Relaxed structures from a DFT study of a Si dangling bond (backed by three Si) near the interface of HfO2 on Si(001)

They can include metastable forms and reference structures, such as a clean host or a free molecule. Learned potentials proposed many of the starting structures, and made any amorphous part.

A reaction's end (H5Hf39O91Si104, net moment 1 μB), relaxed in r2SCAN:
239
Lattice="10.8885 0 0 0 10.8885 0 -0.3885 -0.5417 31.6355" pbc="T T T"
O 1.313 9.331 0.148
O 1.194 4.139 0.255
Si 7.626 8.36 0.372
Si 0.153 10.47 0.404
Si 5.343 10.688 0.417
Si 2.402 3.059 0.541
Si 7.434 3.163 0.726
Si 5.821 4.96 0.72
Si 10.869 5.175 0.653
Si 2.378 8.204 0.682
Si 1.231 1.3 1.678
Si 9.313 9.461 1.683
Si 6.524 1.316 1.827
Si 9.299 4.006 1.915
Si 3.967 4.092 1.926
Si 6.688 6.778 1.892
Si 3.916 9.482 1.874
Si 1.135 6.731 1.971
Si 8.001 -0.038 3.102
Si 10.719 2.586 3.143
Si 2.544 0 3.175
Si 5.274 8.108 3.225
Si 10.617 8.136 3.196
Si 5.21 2.639 3.276
Si 2.58 5.426 3.274
Si 8.046 5.452 3.288
Si 9.345 1.284 4.536
Si 1.184 3.998 4.53
Si 1.147 9.506 4.516
Si 6.657 9.498 4.525
Si 3.869 1.298 4.626
Si 6.622 4.044 4.568
Si 3.906 6.788 4.624
Si 9.375 6.786 4.651
Si 5.284 -0.06 5.918
Si 10.69 -0.055 5.922
Si 7.998 2.67 5.904
Si 10.75 5.381 5.926
Si 7.98 8.15 5.943
Si 2.509 8.152 5.918
Si 2.518 2.676 5.953
Si 5.264 5.397 5.951
Si 1.155 1.311 7.29
Si 6.634 1.311 7.287
Si 3.895 4.036 7.313
Si 9.361 4.032 7.267
Si 1.195 6.755 7.305
Si 6.628 6.776 7.29
Si 3.901 9.483 7.273
Si 9.345 9.484 7.315
Si 2.542 -0.042 8.62
Si 10.704 2.683 8.647
Si 8.009 5.41 8.614
Si 5.246 8.115 8.64
Si 7.982 -0.044 8.672
Si 5.27 2.667 8.657
Si 2.549 5.403 8.684
Si 10.704 8.108 8.661
Si 3.877 1.306 10.008
Si 9.353 1.332 10.013
Si 1.172 4.029 10.033
Si 6.652 4.064 9.975
Si 9.348 6.738 10.027
Si 3.926 6.757 10.037
Si 1.207 9.478 9.989
Si 6.59 9.474 10.015
Si 10.748 -0.032 11.325
Si 8.01 2.732 11.341
Si 7.929 8.071 11.349
Si 5.22 -0.05 11.374
Si 2.534 2.661 11.388
Si 5.293 5.375 11.37
Si 10.72 5.395 11.405
Si 2.559 8.129 11.365
Si 6.571 1.415 12.623
Si 9.333 9.48 12.571
Si 3.936 4.005 12.726
Si 1.252 6.743 12.731
Si 1.186 1.298 12.774
Si 9.36 4.04 12.788
Si 6.609 6.708 12.794
Si 3.883 9.466 12.785
Si 7.978 0.032 13.784
Si 10.673 8.124 13.905
Si -0.13 2.69 14.145
Si 5.266 2.67 14.123
Si 2.646 5.389 14.086
Si 5.214 8.059 14.134
Si 2.542 -0.038 14.166
Si 7.972 5.348 14.178
Si 6.684 9.578 15.135
Si 9.216 1.311 15.284
Si 9.458 6.741 15.353
Si 1.091 9.419 15.358
Si 1.32 4.037 15.489
Si 3.964 1.279 15.562
Si 6.585 4.002 15.595
Si 3.915 6.703 15.64
Si 8.154 8.341 16.38
Si 10.33 -0.282 16.508
Si 1.881 7.545 16.495
Si 0.292 5.789 16.622
Si 5.563 -0.036 16.722
Si 7.668 2.274 16.766
Si 2.934 2.951 16.878
Si 5.153 5.191 17.089
O 9.203 9.48 17.187
O 6.631 1.084 17.342
O 7.065 7.634 17.334
O 4.046 4.006 17.6
O 10.627 0.418 17.992
H 8.373 2.821 17.954
O 5.014 9.854 17.958
O 1.936 7.977 18.137
O -0.043 5.399 18.168
O 2.378 2.321 18.294
H 1.554 8.83 18.436
O 5.748 5.77 18.519
H 3.135 7.77 18.846
Hf 6.04 8.014 18.971
Hf 9.253 10.247 19.27
Hf 0.998 1.414 19.431
O 7.727 9.018 19.406
O 3.895 7.858 19.543
O 1.704 10.267 19.496
Hf 3.745 10.146 19.705
O 10.607 2.863 19.781
O 8.12 0.917 19.877
O 4.377 1.122 19.899
Hf 10.143 4.893 19.933
O 8.607 6.189 19.86
O 5.997 3.039 20.058
Hf 3.952 3.216 20.182
O 10.128 8.773 20.297
Hf 6.847 4.986 20.43
O 2.484 4.584 20.49
O 8.531 3.805 20.623
O 5.482 9.736 20.616
O 6.526 7.154 20.711
O 10.518 0.395 20.765
Hf 6.3 0.94 20.777
O 2.104 1.976 21.05
O 4.825 5.082 21.051
Hf 3.32 6.583 21.232
Hf 8.391 7.87 21.165
Hf 9.242 2.044 21.358
O 0.359 5.302 21.542
Hf 0.869 9.606 21.486
O 1.537 7.674 21.592
O 2.962 10.13 21.613
O 7.609 9.947 21.895
O 7.352 1.975 22.177
O 4.042 2.911 22.231
Hf 1.661 3.809 22.282
O 4.436 7.707 22.297
O 9.151 6.385 22.426
O 6.919 4.979 22.479
O 5.264 0.511 22.629
O -0.21 2.839 22.56
Hf 3.214 0.903 22.758
O 10.201 8.765 22.849
Hf 5.713 9.158 22.763
O 3.048 5.442 22.956
Hf 0.171 6.781 23.012
Hf 5.052 4.529 23.232
O 7.423 7.992 23.229
O 1.088 -0.224 23.263
O 9.231 0.786 23.409
O 2.043 2.283 23.687
Hf 8.632 9.771 23.72
Hf 7.852 6.032 24.02
Hf 0.215 1.491 24.103
Hf 6.829 1.506 24.094
O 0.873 5.053 24.066
O 6.055 3.271 24.371
O 1.663 7.735 24.354
O 6.677 10.376 24.434
O 3.323 -0.227 24.487
O 5.74 6.015 24.508
O 4.975 8.613 24.748
O 9.952 6.677 24.845
Hf 2.629 5.991 24.985
O 3.699 4.244 25.11
O 8.559 4.445 25.221
Hf 1.676 9.588 25.277
O 0.26 2.877 25.548
O 5.148 1.374 25.59
O 8.869 9.638 25.706
O 0.747 0.419 25.799
O 8.016 1.528 25.774
Hf 10.527 4.822 25.781
O 7.664 7.079 25.83
Hf 4.801 10.305 25.897
Hf 5.688 7.281 26.098
Hf 4.381 2.996 26.456
O 3.676 6.853 26.498
O 1.427 5.673 26.571
Hf 9.426 7.793 26.579
O 0.361 8.731 26.722
O 3.07 9.517 26.784
Hf 7.811 3.301 26.858
O 5.952 4.19 26.901
O 6.232 9.214 27.051
Hf 8.024 -0.125 27.327
Hf 0.489 1.844 27.374
O 2.511 2.711 27.367
O 9.79 3.405 27.362
O 9.901 6.015 27.516
O 4.509 0.347 27.941
O 9.832 0.516 27.872
O 7.109 1.707 28.029
O 6.135 6.742 28.104
Hf 2.372 6.695 28.151
O 8.916 8.92 28.217
O 1.447 0.241 28.554
O 7.842 4.335 28.745
O 3.696 5.292 28.683
Hf -0.057 9.741 28.707
O 4.749 2.958 28.772
Hf 3.135 9.957 28.821
Hf 5.875 4.901 28.89
Hf 10.104 4.649 29.032
O 1.645 8.49 29.002
O 0.537 2.997 29.102
O 6.937 -0.445 29.196
Hf 2.509 3.638 29.184
O 1.218 5.394 29.198
O 4.348 8.409 29.2
Hf 6.342 8.48 29.19
Hf 5.654 1.175 29.297
O 7.473 7.34 30.474
O 10.213 10.256 30.521
O 4.412 -0.066 30.62
O 2.784 2.418 30.741
O 5.364 4.862 30.798
H 7.24 2.287 30.872
O 9.775 5.126 30.92
H 2.642 6.988 31.158
O 6.064 8.992 31.548

A reaction's end (H5Hf39O91Si104, net moment 1 μB), relaxed in r2SCAN:
239
Lattice="10.8885 0 0 0 10.8885 0 -0.3885 -0.5417 31.6355" pbc="T T T"
O 1.334 9.349 0.157
O 1.197 4.148 0.27
Si 7.646 8.378 0.379
Si 0.163 10.477 0.4
Si 5.368 10.709 0.424
Si 2.405 3.066 0.542
Si 10.87 5.185 0.647
Si 7.454 3.175 0.727
Si 5.835 4.969 0.72
Si 2.399 8.217 0.676
Si 1.238 1.309 1.675
Si 9.332 9.472 1.69
Si 6.545 1.334 1.835
Si 9.31 4.019 1.921
Si 3.98 4.101 1.919
Si 6.703 6.791 1.889
Si 3.935 9.497 1.869
Si 1.146 6.744 1.957
Si 8.021 -0.022 3.102
Si 10.732 2.599 3.14
Si 2.559 0.012 3.164
Si 5.289 8.122 3.218
Si 10.636 8.148 3.19
Si 5.226 2.656 3.271
Si 2.593 5.44 3.26
Si 8.059 5.468 3.286
Si 9.361 1.299 4.532
Si 1.198 4.014 4.519
Si 1.164 9.52 4.505
Si 6.673 9.513 4.516
Si 3.882 1.314 4.614
Si 6.635 4.061 4.561
Si 3.919 6.803 4.61
Si 9.391 6.801 4.643
Si 5.3 -0.042 5.904
Si 10.708 -0.041 5.91
Si 2.534 2.694 5.939
Si 8.012 2.687 5.891
Si 5.277 5.414 5.937
Si 10.766 5.398 5.916
Si 2.525 8.169 5.903
Si 7.996 8.166 5.932
Si 1.17 1.328 7.272
Si 6.65 1.33 7.273
Si 9.373 4.049 7.251
Si 3.91 4.054 7.297
Si 1.212 6.775 7.289
Si 6.64 6.793 7.274
Si 3.914 9.504 7.253
Si 9.362 9.502 7.301
Si 2.558 -0.022 8.603
Si 5.285 2.687 8.64
Si 10.717 2.699 8.626
Si 8.02 5.426 8.597
Si 5.259 8.139 8.617
Si 10.722 8.129 8.646
Si 8.002 -0.025 8.657
Si 2.566 5.423 8.665
Si 3.894 1.326 9.988
Si 9.374 1.349 10
Si 1.185 4.046 10.003
Si 6.667 4.08 9.963
Si 3.941 6.785 10.014
Si 9.363 6.754 10.001
Si 1.221 9.504 9.974
Si 6.604 9.493 9.989
Si -0.117 -0.004 11.328
Si 8.03 2.751 11.334
Si 7.946 8.091 11.322
Si 2.573 8.155 11.348
Si 5.238 -0.031 11.353
Si 2.548 2.686 11.364
Si 5.317 5.411 11.351
Si 10.729 5.402 11.377
Si 6.584 1.424 12.618
Si 9.341 9.498 12.551
Si 3.928 4.054 12.693
Si 1.243 6.766 12.693
Si 1.21 1.345 12.775
Si 9.38 4.057 12.782
Si 6.644 6.73 12.781
Si 3.906 9.491 12.761
Si 8 0.05 13.804
Si 10.648 8.113 13.897
Si 2.54 -0.044 14.14
Si 5.309 2.77 14.066
Si 2.649 5.427 14.081
Si 5.248 8.09 14.108
Si -0.111 2.731 14.169
Si 8.007 5.365 14.185
Si 6.702 9.591 15.141
Si 9.255 1.321 15.301
Si 1.075 9.413 15.298
Si 9.48 6.752 15.398
Si 1.325 4.107 15.513
Si 6.609 4.026 15.594
Si 3.953 6.743 15.596
Si 3.586 0.941 16.037
Si 8.145 8.342 16.425
Si 10.353 10.599 16.545
Si 2 7.684 16.556
Si 0.368 5.891 16.715
Si 5.58 -0.08 16.786
Si 7.678 2.282 16.773
Si 2.9 3.023 16.956
H 2.706 0.216 17.069
Si 5.187 5.238 17.082
O 9.204 9.488 17.193
O 6.627 1.1 17.301
O 7.036 7.632 17.334
O 4.074 4.061 17.515
O 10.637 0.423 18.006
H 8.365 2.832 17.967
O 2.252 8.365 18.035
O 5.133 9.794 18.018
O 0.028 5.464 18.239
O 2.357 2.543 18.43
O 5.767 5.764 18.523
H 2.876 7.834 18.612
Hf 6.03 7.995 19.04
Hf 9.257 10.244 19.309
O 7.753 8.982 19.422
Hf 1.003 1.438 19.475
O 3.964 7.801 19.636
Hf 3.657 9.992 19.667
O 1.659 10.388 19.652
O 10.559 2.859 19.793
O 8.072 0.89 19.869
O 4.311 1.038 19.885
O 8.587 6.167 19.852
O 5.953 3.004 20.028
Hf 10.12 4.883 19.969
Hf 3.921 3.166 20.228
O 10.134 8.763 20.322
O 2.482 4.578 20.538
Hf 6.828 4.962 20.453
O 8.498 3.792 20.646
O 5.466 9.715 20.621
O 10.464 0.407 20.788
Hf 6.233 0.884 20.76
O 6.538 7.133 20.777
O 2.085 1.984 21.099
O 4.822 5.048 21.073
Hf 3.338 6.587 21.21
Hf 8.398 7.866 21.193
Hf 9.196 2.022 21.377
Hf 0.872 9.594 21.49
O 0.336 5.287 21.561
O 1.527 7.653 21.609
O 2.99 10.048 21.64
O 7.611 9.901 21.897
O 7.297 1.939 22.166
O 4.067 2.857 22.259
Hf 1.645 3.811 22.313
O 9.139 6.36 22.432
O 4.437 7.641 22.378
O 6.909 4.948 22.503
O 5.244 0.465 22.644
O -0.241 2.829 22.572
Hf 3.196 0.858 22.757
Hf 5.691 9.115 22.752
O 10.178 8.747 22.872
O 3.047 5.408 22.977
Hf 0.16 6.778 23.021
Hf 5.038 4.507 23.247
O 1.084 -0.231 23.259
O 7.417 7.975 23.269
O 9.2 0.78 23.415
O 2.033 2.259 23.698
Hf 8.612 9.759 23.734
Hf 7.835 6.019 24.026
Hf 0.2 1.481 24.098
Hf 6.795 1.486 24.082
O 0.862 5.044 24.076
O 6.059 3.261 24.413
O 1.647 7.724 24.372
O 3.3 -0.253 24.505
O 5.726 5.992 24.53
O 6.663 10.358 24.451
O 4.963 8.595 24.769
O 9.937 6.665 24.856
Hf 2.626 5.978 24.978
O 3.682 4.222 25.126
O 8.551 4.43 25.219
Hf 1.664 9.574 25.287
O 5.118 1.355 25.575
O 0.247 2.86 25.552
O 8.865 9.62 25.72
O 0.718 0.396 25.802
O 7.995 1.508 25.774
Hf 10.514 4.806 25.781
O 7.649 7.046 25.859
Hf 4.797 10.286 25.895
Hf 5.671 7.261 26.106
Hf 4.366 2.974 26.456
O 3.66 6.831 26.512
O 1.413 5.647 26.567
Hf 9.406 7.774 26.586
Hf 7.784 3.29 26.831
O 0.352 8.707 26.751
O 3.064 9.49 26.796
O 5.926 4.184 26.909
O 6.236 9.21 27.062
Hf 8.008 -0.127 27.319
Hf 0.469 1.827 27.372
O 2.492 2.694 27.369
O 9.761 3.379 27.361
O 9.892 5.993 27.521
O 4.494 0.346 27.938
O 9.818 0.496 27.879
O 7.088 1.709 28.02
Hf 2.325 6.667 28.138
O 6.115 6.739 28.122
O 8.895 8.899 28.231
O 1.434 0.223 28.558
O 7.823 4.33 28.742
O 3.665 5.292 28.705
Hf -0.068 9.722 28.7
O 4.725 2.957 28.782
Hf 3.129 9.937 28.81
Hf 5.856 4.896 28.884
Hf 10.066 4.623 29.026
O 1.65 8.469 29.015
O 0.512 2.977 29.105
O 6.939 -0.432 29.203
Hf 2.486 3.627 29.177
O 1.186 5.371 29.201
Hf 6.377 8.487 29.183
Hf 5.637 1.174 29.288
O 4.395 8.463 29.259
O 7.5 7.356 30.49
O 10.207 10.245 30.524
O 4.432 -0.024 30.654
O 2.775 2.417 30.744
O 5.37 4.869 30.803
H 7.277 2.298 30.883
O 9.759 5.115 30.923
H 2.663 6.997 31.157
O 6.098 9.019 31.581

A reaction's end (H5Hf39O91Si104, net moment 1 μB), relaxed in r2SCAN:
239
Lattice="10.8885 0 0 0 10.8885 0 -0.3885 -0.5417 31.6355" pbc="T T T"
O 1.321 9.339 0.156
O 1.192 4.139 0.266
Si 7.631 8.37 0.379
Si 0.158 10.476 0.401
Si 5.349 10.696 0.425
Si 2.41 3.069 0.535
Si 7.439 3.171 0.728
Si 5.823 4.967 0.719
Si 10.873 5.183 0.652
Si 2.385 8.21 0.686
Si 1.236 1.308 1.673
Si 9.319 9.471 1.687
Si 6.527 1.327 1.833
Si 9.301 4.018 1.916
Si 3.971 4.101 1.927
Si 6.69 6.786 1.893
Si 3.92 9.491 1.879
Si 1.138 6.739 1.973
Si 8.005 -0.028 3.106
Si 10.722 2.595 3.139
Si 2.545 0.009 3.174
Si 5.277 8.115 3.228
Si 10.62 8.145 3.199
Si 5.212 2.649 3.279
Si 2.583 5.435 3.277
Si 8.046 5.461 3.29
Si 9.349 1.296 4.537
Si 1.184 4.006 4.53
Si 1.149 9.517 4.519
Si 6.659 9.508 4.526
Si 3.868 1.308 4.627
Si 6.623 4.055 4.571
Si 3.907 6.799 4.627
Si 9.374 6.796 4.652
Si 5.283 -0.049 5.918
Si 10.691 -0.044 5.923
Si 7.999 2.681 5.905
Si 10.748 5.389 5.926
Si 2.512 8.166 5.921
Si 7.979 8.16 5.944
Si 2.517 2.686 5.954
Si 5.265 5.408 5.954
Si 1.154 1.323 7.293
Si 6.633 1.324 7.286
Si 3.893 4.048 7.313
Si 9.359 4.043 7.272
Si 1.193 6.766 7.299
Si 6.627 6.789 7.294
Si 3.903 9.497 7.279
Si 9.344 9.496 7.314
Si 2.542 -0.028 8.625
Si 8.006 5.422 8.619
Si 5.247 8.13 8.646
Si 7.98 -0.033 8.669
Si 5.268 2.68 8.654
Si 10.702 2.693 8.651
Si 2.545 5.418 8.677
Si 10.702 8.117 8.655
Si 3.876 1.325 10.011
Si 9.348 1.341 10.013
Si 1.168 4.05 10.029
Si 6.644 4.077 9.976
Si 3.917 6.772 10.035
Si 9.347 6.752 10.028
Si 1.203 9.483 9.982
Si 6.595 9.489 10.021
Si 10.741 -0.035 11.316
Si 8.004 2.743 11.335
Si 5.219 -0.036 11.374
Si 2.535 2.694 11.383
Si 5.278 5.39 11.367
Si 10.716 5.408 11.406
Si 2.552 8.143 11.366
Si 7.938 8.088 11.355
Si 6.568 1.429 12.622
Si 9.344 9.485 12.597
Si 1.185 1.309 12.735
Si 3.925 4.037 12.744
Si 1.246 6.755 12.737
Si 9.352 4.051 12.781
Si 6.593 6.728 12.778
Si 3.876 9.482 12.78
Si 7.974 0.044 13.784
Si 10.69 8.132 13.939
Si 2.552 0.009 14.132
Si -0.148 2.673 14.108
Si 5.261 2.69 14.12
Si 2.641 5.423 14.115
Si 5.218 8.089 14.125
Si 7.944 5.352 14.152
Si 6.667 9.613 15.138
Si 9.204 1.324 15.287
Si 9.373 6.782 15.339
Si 1.327 3.976 15.45
Si 1.086 9.518 15.351
Si 3.966 1.299 15.554
Si 6.577 4.018 15.595
Si 3.971 6.724 15.665
H 1.155 6.624 16.226
Si 8.087 8.366 16.414
Si 10.29 -0.266 16.535
Si 0.003 5.509 16.562
Si 2.102 7.843 16.579
Si 5.548 -0.012 16.735
Si 7.665 2.299 16.77
Si 2.928 2.941 16.886
Si 5.158 5.186 17.114
O 9.176 9.481 17.19
O 6.621 1.116 17.328
O 6.977 7.641 17.317
O 4.027 4.014 17.582
O 10.593 0.414 18.011
H 8.372 2.843 17.957
O 4.996 9.891 17.952
O -0.138 5.276 18.126
O 1.683 7.914 18.15
O 2.351 2.314 18.282
O 5.756 5.739 18.54
H 1.482 8.787 18.553
Hf 5.997 7.987 19.03
Hf 9.229 10.229 19.301
O 7.729 8.975 19.4
Hf 0.998 1.389 19.453
O 1.685 10.244 19.494
O 3.962 7.905 19.585
Hf 3.722 10.012 19.715
O 10.579 2.822 19.784
O 8.591 6.145 19.844
O 8.096 0.901 19.89
O 4.341 1.078 19.923
O 5.985 3.02 20.047
Hf 10.107 4.843 19.974
Hf 3.941 3.183 20.189
O 10.128 8.748 20.299
O 2.485 4.567 20.472
Hf 6.841 4.961 20.453
O 5.518 9.755 20.633
O 8.521 3.774 20.675
O 10.509 0.369 20.779
Hf 6.257 0.933 20.776
O 6.538 7.128 20.753
O 4.821 5.074 21.047
O 2.091 1.968 21.056
Hf 3.347 6.636 21.124
Hf 8.4 7.858 21.181
Hf 9.23 1.997 21.395
O 0.356 5.281 21.533
Hf 0.86 9.579 21.497
O 1.533 7.653 21.58
O 2.942 10.096 21.622
O 7.667 9.884 21.88
O 7.33 1.946 22.199
O 4.036 2.902 22.227
Hf 1.681 3.819 22.281
O 4.427 7.692 22.324
O 9.151 6.35 22.417
O 6.907 4.94 22.501
O 5.252 0.491 22.643
O -0.205 2.833 22.558
Hf 3.21 0.879 22.746
O 10.203 8.737 22.849
Hf 5.725 9.122 22.755
O 3.042 5.457 22.925
Hf 0.175 6.765 22.999
Hf 5.016 4.547 23.218
O 1.082 -0.239 23.274
O 7.434 7.966 23.252
O 9.253 0.775 23.392
O 2.055 2.27 23.683
Hf 8.642 9.766 23.722
Hf 7.853 6.011 24.023
Hf 0.227 1.494 24.099
Hf 6.795 1.499 24.111
O 0.878 5.049 24.06
O 1.648 7.746 24.341
O 5.948 3.243 24.403
O 6.704 10.365 24.408
O 3.319 -0.238 24.494
O 5.745 6.002 24.513
O 9.951 6.664 24.84
O 4.992 8.606 24.755
Hf 2.63 6.015 24.953
O 3.67 4.263 25.086
O 8.562 4.423 25.223
Hf 1.669 9.59 25.272
O 0.273 2.876 25.547
O 5.161 1.33 25.62
O 8.875 9.626 25.712
O 0.745 0.417 25.802
O 8.013 1.526 25.769
Hf 10.537 4.818 25.776
O 7.673 7.05 25.844
Hf 4.784 10.277 25.912
Hf 5.698 7.267 26.098
Hf 4.413 3.014 26.389
O 3.683 6.853 26.485
O 1.431 5.686 26.553
Hf 9.43 7.782 26.578
O 0.363 8.724 26.728
O 3.059 9.504 26.794
Hf 7.831 3.293 26.873
O 5.971 4.192 26.896
O 6.243 9.204 27.053
Hf 8.029 -0.134 27.326
O 2.541 2.703 27.339
Hf 0.507 1.839 27.369
O 9.807 3.397 27.369
O 9.914 6.004 27.518
O 9.839 0.511 27.867
O 4.513 0.318 27.957
O 7.12 1.699 28.032
Hf 2.378 6.692 28.13
O 6.142 6.735 28.11
O 8.92 8.91 28.22
O 1.453 0.234 28.559
O 3.711 5.294 28.665
Hf -0.054 9.734 28.7
O 4.762 2.954 28.768
O 7.85 4.327 28.754
Hf 3.135 9.945 28.833
Hf 5.884 4.893 28.888
Hf 10.135 4.643 29.031
O 1.647 8.477 29.007
O 0.568 2.99 29.096
O 6.946 -0.45 29.201
Hf 2.545 3.628 29.154
O 1.239 5.384 29.185
O 4.361 8.408 29.215
Hf 6.352 8.477 29.186
Hf 5.656 1.168 29.29
O 7.479 7.347 30.485
O 10.216 10.252 30.519
O 4.415 -0.059 30.635
O 2.798 2.434 30.741
O 5.361 4.865 30.798
H 7.257 2.292 30.881
O 9.789 5.132 30.916
H 2.651 6.992 31.165
O 6.072 9.002 31.567

A reaction's end (H5Hf39O91Si104, net moment 1 μB), relaxed in r2SCAN:
239
Lattice="10.8885 0 0 0 10.8885 0 -0.3885 -0.5417 31.6355" pbc="T T T"
O 1.342 9.359 0.157
O 1.199 4.156 0.271
Si 7.649 8.388 0.382
Si 0.166 10.482 0.397
Si 5.375 10.72 0.426
Si 2.41 3.078 0.538
Si 10.873 5.195 0.646
Si 7.456 3.185 0.729
Si 5.836 4.977 0.719
Si 2.403 8.226 0.681
Si 1.24 1.32 1.671
Si 9.335 9.482 1.693
Si 6.547 1.346 1.84
Si 9.311 4.032 1.922
Si 3.982 4.11 1.921
Si 6.703 6.801 1.889
Si 3.939 9.509 1.871
Si 1.147 6.755 1.96
Si 8.024 -0.011 3.106
Si 10.735 2.61 3.139
Si 2.56 0.024 3.166
Si 5.292 8.133 3.221
Si 10.638 8.159 3.197
Si 5.227 2.667 3.277
Si 2.594 5.45 3.263
Si 8.059 5.48 3.289
Si 9.364 1.312 4.536
Si 1.199 4.025 4.522
Si 1.166 9.533 4.512
Si 6.675 9.525 4.52
Si 3.882 1.325 4.619
Si 6.636 4.073 4.567
Si 3.92 6.814 4.614
Si 9.391 6.813 4.648
Si 5.3 -0.031 5.91
Si 10.709 -0.026 5.917
Si 2.534 2.705 5.945
Si 8.014 2.699 5.898
Si 5.277 5.428 5.944
Si 10.767 5.409 5.921
Si 2.528 8.179 5.91
Si 7.996 8.18 5.938
Si 1.171 1.343 7.282
Si 6.649 1.343 7.279
Si 3.909 4.067 7.304
Si 9.376 4.062 7.26
Si 1.211 6.787 7.296
Si 6.64 6.808 7.282
Si 3.918 9.512 7.264
Si 9.36 9.516 7.307
Si 2.559 -0.012 8.61
Si 5.285 2.701 8.648
Si 10.719 2.715 8.641
Si 8.021 5.442 8.604
Si 5.261 8.149 8.635
Si 7.999 -0.011 8.665
Si 2.565 5.435 8.676
Si 10.72 8.143 8.652
Si 3.894 1.337 9.994
Si 9.369 1.366 10.008
Si 1.185 4.064 10.024
Si 6.666 4.099 9.967
Si 3.94 6.792 10.03
Si 9.362 6.771 10.011
Si 1.22 9.516 9.979
Si 6.607 9.508 10.008
Si -0.123 0.007 11.33
Si 8.024 2.769 11.338
Si 7.953 8.107 11.344
Si 5.236 -0.016 11.368
Si 2.551 2.695 11.375
Si 5.311 5.414 11.369
Si 10.728 5.43 11.397
Si 2.567 8.166 11.359
Si 6.588 1.449 12.619
Si 9.356 9.512 12.577
Si 3.945 4.043 12.712
Si 1.248 6.787 12.725
Si 1.201 1.349 12.775
Si 9.373 4.08 12.787
Si 6.635 6.749 12.79
Si 3.891 9.503 12.774
Si 7.995 0.069 13.799
Si 10.693 8.165 13.958
Si 5.28 2.719 14.127
Si 2.652 5.423 14.089
Si 5.236 8.11 14.123
Si 2.564 0.008 14.166
Si -0.117 2.745 14.159
Si 7.997 5.39 14.194
Si 6.686 9.627 15.144
Si 9.241 1.353 15.293
Si 9.449 6.794 15.411
Si 1.115 9.495 15.397
Si 1.321 4.098 15.519
Si 3.972 1.329 15.557
Si 6.595 4.058 15.603
Si 3.951 6.737 15.609
Si 1.955 7.622 16.446
Si 8.106 8.378 16.433
Si 10.322 -0.246 16.559
Si 5.567 0.024 16.745
Si 0.311 5.871 16.688
Si 7.692 2.334 16.778
Si 2.92 2.965 16.907
Si 5.143 5.224 17.118
O 9.187 9.512 17.191
O 6.651 1.149 17.314
O 6.969 7.686 17.321
O 4.049 4.018 17.559
O 10.599 0.449 18.023
H 8.401 2.875 17.966
O 5.024 9.945 17.96
O 0.057 5.429 18.244
O 2.369 2.319 18.307
O 5.738 5.781 18.537
H 2.454 7.093 18.571
H 1.587 5.792 18.868
O 2.43 6.255 19.067
Hf 5.991 8.033 19.051
Hf 9.254 10.236 19.31
O 7.749 8.987 19.408
Hf 1.008 1.394 19.49
O 1.672 10.278 19.529
O 3.963 8.004 19.56
Hf 3.684 10.023 19.702
O 10.573 2.833 19.799
O 8.575 6.14 19.818
O 8.1 0.899 19.886
O 4.367 1.072 19.949
O 6.001 3.028 20.037
Hf 10.088 4.845 19.998
Hf 3.964 3.123 20.241
O 10.139 8.734 20.288
Hf 6.82 4.959 20.444
O 2.437 4.38 20.587
O 5.522 9.749 20.614
O 8.503 3.777 20.699
O 10.489 0.368 20.791
Hf 6.271 0.869 20.79
O 6.534 7.141 20.757
O 4.785 5.047 21.029
O 2.084 1.866 21.121
Hf 3.283 6.556 21.085
Hf 8.405 7.861 21.177
Hf 9.211 1.994 21.4
O 0.346 5.277 21.54
Hf 0.868 9.567 21.482
O 1.51 7.645 21.613
O 2.958 10.059 21.635
O 7.635 9.89 21.884
O 7.314 1.93 22.201
O 4.08 2.839 22.273
Hf 1.646 3.77 22.346
O 4.399 7.668 22.256
O 9.127 6.326 22.403
O 6.875 4.944 22.49
O -0.228 2.808 22.585
O 5.254 0.436 22.66
Hf 5.681 9.067 22.726
Hf 3.211 0.841 22.761
O 10.152 8.713 22.828
O 3.033 5.438 22.926
Hf 0.15 6.76 23.002
Hf 5.006 4.521 23.227
O 7.414 7.955 23.249
O 1.061 -0.292 23.29
O 9.231 0.75 23.395
O 2.044 2.218 23.717
Hf 8.605 9.747 23.725
Hf 7.828 6.003 24.013
Hf 0.205 1.442 24.109
Hf 6.767 1.483 24.103
O 0.86 5.031 24.063
O 5.994 3.255 24.424
O 1.623 7.718 24.358
O 3.296 -0.282 24.504
O 5.719 5.989 24.513
O 6.681 10.351 24.464
O 4.966 8.574 24.74
O 9.927 6.649 24.837
Hf 2.617 5.992 24.947
O 3.654 4.23 25.081
O 8.544 4.416 25.208
Hf 1.658 9.56 25.278
O 0.242 2.845 25.546
O 5.105 1.332 25.576
O 8.885 9.611 25.712
O 0.727 0.383 25.817
O 7.998 1.514 25.76
Hf 10.511 4.792 25.769
O 7.648 7.035 25.842
Hf 4.795 10.262 25.885
Hf 5.672 7.248 26.099
Hf 4.376 2.991 26.404
O 1.407 5.65 26.543
O 3.659 6.821 26.491
Hf 9.407 7.763 26.576
Hf 7.789 3.291 26.839
O 0.355 8.684 26.751
O 3.067 9.466 26.794
O 5.928 4.192 26.896
O 6.233 9.19 27.048
Hf 8.012 -0.135 27.304
O 2.504 2.695 27.345
Hf 0.477 1.821 27.371
O 9.766 3.374 27.359
O 9.889 5.981 27.509
O 4.496 0.325 27.932
O 9.819 0.489 27.872
O 7.09 1.702 28.004
Hf 2.318 6.664 28.114
O 6.117 6.732 28.116
O 8.893 8.889 28.22
O 1.436 0.214 28.557
O 7.82 4.324 28.74
O 3.667 5.294 28.686
Hf -0.067 9.714 28.695
O 4.729 2.954 28.767
Hf 3.131 9.924 28.803
Hf 5.851 4.89 28.881
Hf 10.08 4.619 29.022
O 1.65 8.458 29.011
O 0.526 2.972 29.098
O 6.944 -0.438 29.182
Hf 2.503 3.622 29.157
O 1.19 5.366 29.181
Hf 6.384 8.481 29.176
Hf 5.634 1.167 29.27
O 4.404 8.462 29.266
O 7.503 7.361 30.494
O 10.207 10.238 30.518
O 4.444 -0.014 30.654
O 2.781 2.431 30.74
O 5.364 4.87 30.799
H 7.279 2.304 30.886
O 9.768 5.12 30.915
H 2.667 7.002 31.163
O 6.107 9.032 31.585
